Relaxed structures: P63/mmc Nb2AlC(0001) on R-3m GaGeTe(0001)

7 cells of Nb2AlC(0001) on 4 of GaGeTe(0001), with [41-50] along [1-210]; the film is strained by −1.0% and −1.0% in the plane and +1.0% along its normal. The learned potential PET-MAD placed the film on the substrate, for up to three pairs of terminations. DFT then relaxed up to 6 Å on each side of the interface, with the rest of the substrate held and the rest of the film rigid, and the same atoms of each slab alone.

The interface (14 Al, 14 C, 16 Ga, 16 Ge, 28 Nb and 16 Te atoms), relaxed in r2SCAN+rVV10:
104
Lattice="8.1077 0 0 -4.0539 7.0215 0 0 0 48" pbc="T T F"
Te 0.008 0.002 6.77
Te 4.062 0.002 6.77
Te -2.019 3.513 6.77
Te 2.035 3.513 6.77
Ga 2.033 1.173 8.026
Ga 6.087 1.173 8.026
Ga 0.007 4.684 8.026
Ga 4.06 4.684 8.026
Ge 2.028 1.17 10.449
Ge 6.082 1.17 10.449
Ge 0.001 4.681 10.449
Ge 4.055 4.681 10.449
Ge 0 2.341 11.262
Ge 4.054 2.341 11.262
Ge -2.027 5.851 11.262
Ge 2.027 5.851 11.262
Ga 0 2.341 13.686
Ga 4.054 2.341 13.686
Ga -2.027 5.851 13.686
Ga 2.027 5.851 13.686
Te 0 0 14.946
Te 4.054 0 14.946
Te -2.027 3.511 14.946
Te 2.027 3.511 14.946
Te 0 2.341 18.512
Te 4.054 2.341 18.512
Te -2.027 5.851 18.512
Te 2.027 5.851 18.512
Ga 0 0 19.772
Ga 4.054 0 19.772
Ga -2.027 3.511 19.772
Ga 2.027 3.511 19.772
Ge 0 0 22.196
Ge 4.054 0 22.196
Ge -2.027 3.511 22.196
Ge 2.027 3.511 22.196
Ge 2.005 1.174 23.004
Ge 6.08 1.157 22.996
Ge -0.001 4.681 23
Ge 4.062 4.696 23.001
Ga 2.018 1.156 25.48
Ga 6.157 1.203 25.473
Ga 4.025 4.707 25.483
Ga -0.005 4.75 25.496
Te 4.072 2.334 26.732
Te -0.041 2.418 27
Te 2.06 5.813 27.032
Te -2.013 5.904 27.012
Nb 6.283 0.338 29.479
Nb 1.068 1.367 29.473
Nb 3.967 2.356 29.481
Nb -1.241 3.369 29.471
Nb 1.628 4.341 29.478
Nb 4.553 5.369 29.469
Nb -0.652 6.359 29.511
C 4.558 0.678 30.707
C -0.654 1.688 30.689
C 2.238 2.676 30.71
C 5.13 3.689 30.7
C -0.088 4.689 30.721
C 2.805 5.691 30.688
C -2.398 6.691 30.693
Nb 8.036 0.001 31.957
Nb 2.824 1.004 31.969
Nb 5.719 2.015 31.963
Nb 0.505 3.011 31.976
Nb 3.401 4.016 31.967
Nb -1.818 5.018 31.977
Nb 1.094 6.021 31.979
Al 6.29 0.336 34.23
Al 1.078 1.339 34.23
Al 3.974 2.342 34.23
Al -1.238 3.345 34.23
Al 1.658 4.348 34.23
Al 4.553 5.351 34.23
Al -0.659 6.355 34.23
Nb 8.03 0.001 36.478
Nb 2.817 1.004 36.478
Nb 5.713 2.007 36.478
Nb 0.501 3.01 36.478
Nb 3.397 4.013 36.478
Nb -1.815 5.017 36.478
Nb 1.08 6.02 36.478
C 4.554 0.669 37.745
C -0.658 1.672 37.745
C 2.238 2.675 37.745
C 5.134 3.678 37.745
C -0.079 4.681 37.745
C 2.817 5.684 37.745
C -2.395 6.687 37.745
Nb 6.295 0.334 38.995
Nb 1.083 1.337 38.995
Nb 3.978 2.34 38.995
Nb -1.234 3.343 38.995
Nb 1.662 4.346 38.995
Nb 4.557 5.349 38.995
Nb -0.655 6.352 38.995
Al 8.036 0.007 41.229
Al 2.824 1.01 41.229
Al 5.719 2.014 41.229
Al 0.507 3.017 41.229
Al 3.403 4.02 41.229
Al -1.809 5.023 41.229
Al 1.086 6.026 41.229

The strained slab of P63/mmc Nb2AlC(0001) alone (14 Al, 14 C and 28 Nb atoms), relaxed in r2SCAN+rVV10:
56
Lattice="8.1077 0 0 -4.0539 7.0215 0 0 0 25.6" pbc="T T F"
Nb 6.274 0.343 6.921
Nb 1.062 1.346 6.921
Nb 3.957 2.349 6.921
Nb -1.255 3.352 6.921
Nb 1.641 4.355 6.921
Nb 4.537 5.358 6.921
Nb -0.675 6.361 6.921
C 4.545 0.678 8.125
C -0.667 1.681 8.125
C 2.228 2.684 8.125
C 5.124 3.687 8.125
C -0.088 4.69 8.125
C 2.808 5.693 8.125
C -2.405 6.696 8.125
Nb 8.033 0.009 9.391
Nb 2.821 1.013 9.391
Nb 5.716 2.016 9.391
Nb 0.504 3.019 9.391
Nb 3.4 4.022 9.391
Nb -1.812 5.025 9.391
Nb 1.083 6.028 9.391
Al 6.282 0.34 11.657
Al 1.07 1.343 11.657
Al 3.966 2.346 11.657
Al -1.246 3.349 11.657
Al 1.649 4.352 11.657
Al 4.545 5.355 11.657
Al -0.667 6.358 11.657
Nb 8.021 0.005 13.906
Nb 2.809 1.008 13.906
Nb 5.705 2.011 13.906
Nb 0.493 3.014 13.906
Nb 3.388 4.017 13.906
Nb -1.824 5.02 13.906
Nb 1.072 6.023 13.906
C 4.546 0.672 15.172
C -0.666 1.675 15.172
C 2.23 2.679 15.172
C 5.125 3.682 15.172
C -0.087 4.685 15.172
C 2.809 5.688 15.172
C -2.403 6.691 15.172
Nb 6.286 0.338 16.422
Nb 1.074 1.341 16.422
Nb 3.97 2.344 16.422
Nb -1.242 3.347 16.422
Nb 1.653 4.35 16.422
Nb 4.549 5.353 16.422
Nb -0.663 6.356 16.422
Al 8.028 0.011 18.656
Al 2.816 1.014 18.656
Al 5.711 2.017 18.656
Al 0.499 3.021 18.656
Al 3.395 4.024 18.656
Al -1.817 5.027 18.656
Al 1.078 6.03 18.656

The interface (14 Al, 14 C, 16 Ga, 16 Ge, 28 Nb and 16 Te atoms), relaxed in r2SCAN+rVV10:
104
Lattice="8.1077 0 0 -4.0539 7.0215 0 0 0 48" pbc="T T F"
Te 0.008 0.002 6.861
Te 4.062 0.002 6.861
Te -2.019 3.513 6.861
Te 2.035 3.513 6.861
Ga 2.033 1.173 8.117
Ga 6.087 1.173 8.117
Ga 0.007 4.684 8.117
Ga 4.06 4.684 8.117
Ge 2.028 1.17 10.54
Ge 6.082 1.17 10.54
Ge 0.001 4.681 10.54
Ge 4.055 4.681 10.54
Ge 0 2.341 11.353
Ge 4.054 2.341 11.353
Ge -2.027 5.851 11.353
Ge 2.027 5.851 11.353
Ga 0 2.341 13.777
Ga 4.054 2.341 13.777
Ga -2.027 5.851 13.777
Ga 2.027 5.851 13.777
Te 0 0 15.037
Te 4.054 0 15.037
Te -2.027 3.511 15.037
Te 2.027 3.511 15.037
Te 0 2.341 18.603
Te 4.054 2.341 18.603
Te -2.027 5.851 18.603
Te 2.027 5.851 18.603
Ga 0 0 19.863
Ga 4.054 0 19.863
Ga -2.027 3.511 19.863
Ga 2.027 3.511 19.863
Ge 0 0 22.287
Ge 4.054 0 22.287
Ge -2.027 3.511 22.287
Ge 2.027 3.511 22.287
Ge 2.028 1.181 23.072
Ge 6.077 1.172 23.102
Ge 0.001 4.676 23.078
Ge 4.041 4.683 23.075
Ga 2.002 0.902 25.552
Ga 6.107 1.15 25.576
Ga -0.213 4.806 25.563
Ga 4.276 4.783 25.557
Te 4.045 2.279 26.901
Te 0.003 2.366 26.909
Te 2.064 5.826 26.892
Te -2.031 5.834 27.446
Al 4.311 1.496 29.539
Al -0.866 2.535 29.542
Al 2.014 3.488 29.541
Al 2.618 6.478 29.533
Al 1.402 0.502 29.562
Al 4.924 4.468 29.572
Al -0.273 5.516 29.563
Nb -0.316 0.826 31.704
Nb 2.583 1.827 31.71
Nb 5.48 2.827 31.715
Nb 0.267 3.836 31.725
Nb 3.161 4.838 31.721
Nb -2.049 5.842 31.747
Nb 0.858 6.845 31.702
C 3.181 0.15 32.984
C 6.068 1.153 32.981
C 0.856 2.155 32.98
C 3.751 3.159 32.983
C -1.462 4.159 32.988
C 1.436 5.169 32.983
C 4.326 6.174 32.986
Nb 1.448 0.483 34.236
Nb 4.346 1.481 34.237
Nb -0.87 2.487 34.24
Nb 2.029 3.487 34.24
Nb 4.923 4.492 34.239
Nb -0.283 5.498 34.24
Nb 2.607 6.5 34.239
Al -0.298 0.822 36.489
Al 2.597 1.825 36.489
Al 5.493 2.828 36.489
Al 0.281 3.831 36.489
Al 3.176 4.834 36.489
Al -2.036 5.837 36.489
Al 0.86 6.84 36.489
Nb 1.439 0.487 38.736
Nb 4.335 1.49 38.736
Nb -0.877 2.493 38.736
Nb 2.019 3.496 38.736
Nb 4.914 4.499 38.736
Nb -0.298 5.502 38.736
Nb 2.598 6.505 38.736
C 3.175 0.151 40.02
C 6.071 1.154 40.02
C 0.858 2.157 40.02
C 3.754 3.16 40.02
C -1.458 4.163 40.02
C 1.438 5.166 40.02
C 4.333 6.169 40.02
Nb -0.301 0.82 41.2
Nb 2.595 1.823 41.2
Nb 5.49 2.826 41.2
Nb 0.278 3.83 41.2
Nb 3.174 4.833 41.2
Nb -2.038 5.836 41.2
Nb 0.857 6.839 41.2

The strained slab of P63/mmc Nb2AlC(0001) alone (14 Al, 14 C and 28 Nb atoms), relaxed in r2SCAN+rVV10:
56
Lattice="8.1077 0 0 -4.0539 7.0215 0 0 0 25.6" pbc="T T F"
Al 1.45 0.477 6.947
Al 4.345 1.481 6.948
Al -0.866 2.484 6.948
Al 2.029 3.487 6.948
Al 4.925 4.49 6.947
Al -0.287 5.493 6.947
Al 2.608 6.496 6.947
Nb -0.313 0.814 9.176
Nb 2.582 1.817 9.177
Nb 5.478 2.82 9.177
Nb 0.266 3.823 9.177
Nb 3.162 4.826 9.177
Nb -2.051 5.829 9.177
Nb 0.845 6.832 9.177
C 3.177 0.141 10.44
C 6.073 1.145 10.44
C 0.861 2.148 10.44
C 3.757 3.151 10.44
C -1.456 4.154 10.44
C 1.44 5.157 10.44
C 4.336 6.16 10.44
Nb 1.453 0.47 11.697
Nb 4.349 1.473 11.697
Nb -0.863 2.476 11.697
Nb 2.032 3.479 11.697
Nb 4.928 4.482 11.697
Nb -0.284 5.485 11.697
Nb 2.612 6.488 11.697
Al -0.293 0.808 13.944
Al 2.602 1.812 13.944
Al 5.498 2.815 13.944
Al 0.286 3.818 13.944
Al 3.181 4.821 13.944
Al -2.031 5.824 13.944
Al 0.865 6.827 13.944
Nb 1.444 0.473 16.191
Nb 4.34 1.476 16.191
Nb -0.872 2.48 16.191
Nb 2.023 3.483 16.191
Nb 4.919 4.486 16.191
Nb -0.293 5.489 16.191
Nb 2.602 6.492 16.191
C 3.18 0.137 17.475
C 6.075 1.14 17.475
C 0.863 2.143 17.475
C 3.759 3.146 17.475
C -1.453 4.149 17.475
C 1.442 5.152 17.475
C 4.338 6.156 17.475
Nb -0.296 0.807 18.655
Nb 2.6 1.81 18.655
Nb 5.495 2.813 18.655
Nb 0.283 3.816 18.655
Nb 3.179 4.819 18.655
Nb -2.033 5.822 18.655
Nb 0.862 6.825 18.655
